Relaxed structures from a DFT study of MeSO3H adsorbed on hydroxylated monoclinic ZrO2(-111), with 4.5 bridging OH per nm²

They can include metastable forms and reference structures, such as a clean host or a free molecule. Learned potentials proposed many of the starting structures, and made any amorphous part.

A slab (CH16O81SZr36), relaxed in r2SCAN+rVV10 with the first 45 atoms held:
135
Lattice="11.9703 0 0 -4.9808 11.1149 0 0 0 31" pbc="T T F"
H 0.136 2.003 5.001
H 6.455 5.707 5.001
H 0.808 9.414 5
H 7.439 2.711 5.131
H 1.79 6.416 5.131
H -3.862 10.115 5.135
O -0.314 2.757 5.399
O 6.005 6.461 5.4
O 0.357 10.167 5.4
O 7.946 3.331 5.665
O 2.297 7.037 5.664
O -3.355 10.739 5.665
O 10.665 0.424 6.316
O 5.014 4.129 6.315
O -0.636 7.834 6.316
O 4.149 0.677 6.63
O 8.146 0.699 6.563
Zr 9.684 2.355 6.648
O -1.501 4.382 6.631
O 2.496 4.404 6.561
Zr 4.033 6.059 6.648
O -3.155 8.109 6.562
O 4.819 8.087 6.63
Zr -1.617 9.764 6.647
Zr 3.741 2.632 7.046
Zr -1.91 6.337 7.046
Zr 4.411 10.042 7.046
Zr 6.226 0.108 7.101
Zr 0.575 3.813 7.1
Zr 6.894 7.518 7.101
O 1.75 2.014 7.175
O 8.07 5.719 7.178
O 2.42 9.424 7.178
Zr 0.501 0.4 7.405
Zr 6.821 4.106 7.405
Zr 1.17 7.811 7.405
O 5.89 2.14 7.743
O 0.24 5.845 7.743
O 6.559 9.55 7.743
O -0.659 2.231 8.026
O 5.661 5.936 8.027
O 0.011 9.641 8.027
O 8.57 3.07 8.241
O 2.919 6.775 8.241
O -2.731 10.48 8.24
O 3.808 3.022 8.983
O -1.857 6.721 8.985
O 4.463 10.405 8.994
O 6.688 0.189 9.32
O 1.027 3.901 9.313
O 7.353 7.608 9.32
O 0.239 0.31 9.546
O 6.56 4.016 9.544
O 0.917 7.729 9.543
Zr 6.234 9.441 9.848
Zr 5.563 2.029 9.855
Zr -0.109 5.748 9.856
O 4.243 0.474 10
O -1.404 4.166 10.033
O 4.921 7.87 10.04
Zr -0.282 2.338 10.171
Zr 6.054 6.036 10.151
Zr 0.387 9.749 10.169
Zr 8.62 3.544 10.26
Zr 2.976 7.261 10.269
Zr -2.682 10.975 10.255
O 9.734 1.713 10.4
O 4.101 5.436 10.437
O -1.561 9.153 10.412
Zr 8.422 0.153 10.592
Zr 2.777 3.858 10.555
Zr -2.857 7.571 10.6
O 1.779 1.885 10.87
O 8.114 5.571 10.866
O 2.45 9.267 10.903
O 7.297 1.988 11.115
O 1.66 5.703 11.084
O -3.994 9.406 11.12
O -1.108 6.631 11.439
O 4.54 2.898 11.452
O 5.207 10.289 11.453
O -0.251 2.753 12.197
O 6.116 6.504 12.182
O 0.457 10.287 12.176
O 8.979 3.634 12.397
O -2.322 11.104 12.389
O 3.328 7.349 12.484
O 8.083 0.041 12.696
O 2.455 3.764 12.654
O -3.216 7.445 12.704
Zr 1.5 1.783 13.027
Zr 7.879 5.452 13.011
Zr 2.167 9.203 13.039
O 0.261 0.162 13.288
Zr 7.733 2.077 13.34
O 6.551 3.89 13.256
Zr 2.036 5.741 13.255
O 0.945 7.574 13.264
Zr -3.517 9.508 13.315
Zr 4.563 3.319 13.394
Zr -1.084 6.971 13.442
Zr 5.249 10.676 13.393
O 0.103 5.122 13.566
Zr 5.09 7.277 13.738
O -1.478 8.969 13.716
O 5.797 1.508 13.824
O 9.812 1.498 13.809
Zr -1.362 3.534 13.801
O 6.503 8.89 13.842
Zr -0.684 11.007 13.763
O 4.048 5.317 13.978
O 3.305 1.817 14.117
O -2.347 5.442 14.125
O 3.964 9.156 14.148
O 0.382 2.562 14.736
O 6.77 6.223 14.714
O 0.953 9.933 14.767
O 8.613 3.132 15.025
O -2.62 10.569 15.024
H 0.568 9.136 15.161
H 1.909 0.2 15.434
H 0.761 3.129 15.419
H 8.172 3.888 15.43
H 7.23 6.74 15.381
O 1.863 6.027 15.542
O -0.359 7.064 15.684
H 3.918 8.171 15.907
H 3.655 6.644 16.024
O 4.364 7.31 15.979
S 0.559 6.081 16.285
O -0.008 4.772 16.509
H 1.424 7.754 17.697
C 0.994 6.766 17.852
H 1.707 6.098 18.329
H 0.082 6.837 18.441

A slab (CH16O81SZr36), relaxed in r2SCAN+rVV10 with the first 45 atoms held:
135
Lattice="11.9703 0 0 -4.9808 11.1149 0 0 0 31" pbc="T T F"
H 0.136 2.003 5.001
H 6.455 5.707 5.001
H 0.808 9.414 5
H 7.439 2.711 5.131
H 1.79 6.416 5.131
H -3.862 10.115 5.135
O -0.314 2.757 5.399
O 6.005 6.461 5.4
O 0.357 10.167 5.4
O 7.946 3.331 5.665
O 2.297 7.037 5.664
O -3.355 10.739 5.665
O 10.665 0.424 6.316
O 5.014 4.129 6.315
O -0.636 7.834 6.316
O 4.149 0.677 6.63
O 8.146 0.699 6.563
Zr 9.684 2.355 6.648
O -1.501 4.382 6.631
O 2.496 4.404 6.561
Zr 4.033 6.059 6.648
O -3.155 8.109 6.562
O 4.819 8.087 6.63
Zr -1.617 9.764 6.647
Zr 3.741 2.632 7.046
Zr -1.91 6.337 7.046
Zr 4.411 10.042 7.046
Zr 6.226 0.108 7.101
Zr 0.575 3.813 7.1
Zr 6.894 7.518 7.101
O 1.75 2.014 7.175
O 8.07 5.719 7.178
O 2.42 9.424 7.178
Zr 0.501 0.4 7.405
Zr 6.821 4.106 7.405
Zr 1.17 7.811 7.405
O 5.89 2.14 7.743
O 0.24 5.845 7.743
O 6.559 9.55 7.743
O -0.659 2.231 8.026
O 5.661 5.936 8.027
O 0.011 9.641 8.027
O 8.57 3.07 8.241
O 2.919 6.775 8.241
O -2.731 10.48 8.24
O 3.792 3.015 8.986
O -1.86 6.686 8.992
O 4.474 10.424 8.982
O 6.675 0.197 9.315
O 1.026 3.904 9.326
O 7.36 7.586 9.321
O 0.238 0.314 9.545
O 6.573 4.024 9.545
O 0.91 7.721 9.541
Zr -0.083 5.736 9.844
Zr 6.237 9.431 9.844
Zr 5.535 2.046 9.861
O 4.244 0.465 10.039
O 4.922 7.875 10.006
O -1.399 4.166 10.085
Zr -0.268 2.337 10.183
Zr 6.043 6.033 10.178
Zr 2.975 7.268 10.25
Zr 0.385 9.745 10.159
Zr 8.628 3.542 10.283
Zr -2.689 10.96 10.252
O 9.743 1.724 10.432
O 4.091 5.447 10.405
O -1.573 9.129 10.388
Zr 8.425 0.153 10.551
Zr 2.794 3.867 10.603
Zr -2.876 7.564 10.586
O 1.791 1.872 10.868
O 8.114 5.538 10.933
O 2.451 9.291 10.867
O 7.3 2 11.093
O 1.659 5.708 11.117
O -4.008 9.402 11.104
O 4.544 2.943 11.443
O -1.089 6.622 11.435
O 5.209 10.288 11.432
O -0.235 2.737 12.222
O 6.104 6.541 12.189
O 0.417 10.143 12.18
O 3.329 7.39 12.387
O -2.349 11.04 12.387
O 8.134 0.062 12.647
O 8.975 3.572 12.576
O 2.43 3.745 12.7
O -3.211 7.471 12.673
Zr 1.524 1.753 13.016
Zr 2.172 9.194 13.01
Zr 7.821 5.485 13.069
O 0.229 0.153 13.305
Zr 7.622 2.019 13.277
O 6.581 3.852 13.335
Zr 2.152 5.814 13.306
O 0.953 7.608 13.34
Zr -3.559 9.481 13.334
Zr -1.067 7.014 13.37
Zr 5.266 10.604 13.378
O 5.707 1.398 13.486
Zr 4.542 3.255 13.46
O 4.174 5.254 13.704
Zr -1.188 3.733 13.826
O 0.19 5.255 13.788
Zr 4.967 7.245 13.787
O -1.479 8.937 13.8
O 6.453 8.895 13.776
Zr -0.714 10.947 13.753
O 3.285 1.719 14.122
O -2.337 5.528 14.105
O 3.967 9.176 14.127
O 9.611 1.39 14.205
O 0.489 2.588 14.67
O 6.691 6.336 14.727
O 1.074 10.069 14.75
O 3.053 6.828 15.037
O -2.686 10.525 15.035
H 9.761 1.814 15.087
H 1.606 10.707 15.241
H 1.842 0.168 15.42
H 2.608 7.585 15.435
O 7.381 2.115 15.522
H 6.698 5.724 15.484
H 0.653 2.703 15.607
O 5.184 3.199 15.714
O 10.197 3.344 15.755
H 9.492 3.898 16.109
S 6.524 3.053 16.299
O 7.201 4.308 16.558
H 5.786 1.292 17.669
C 6.284 2.243 17.845
H 7.262 2.094 18.299
H 5.667 2.891 18.464
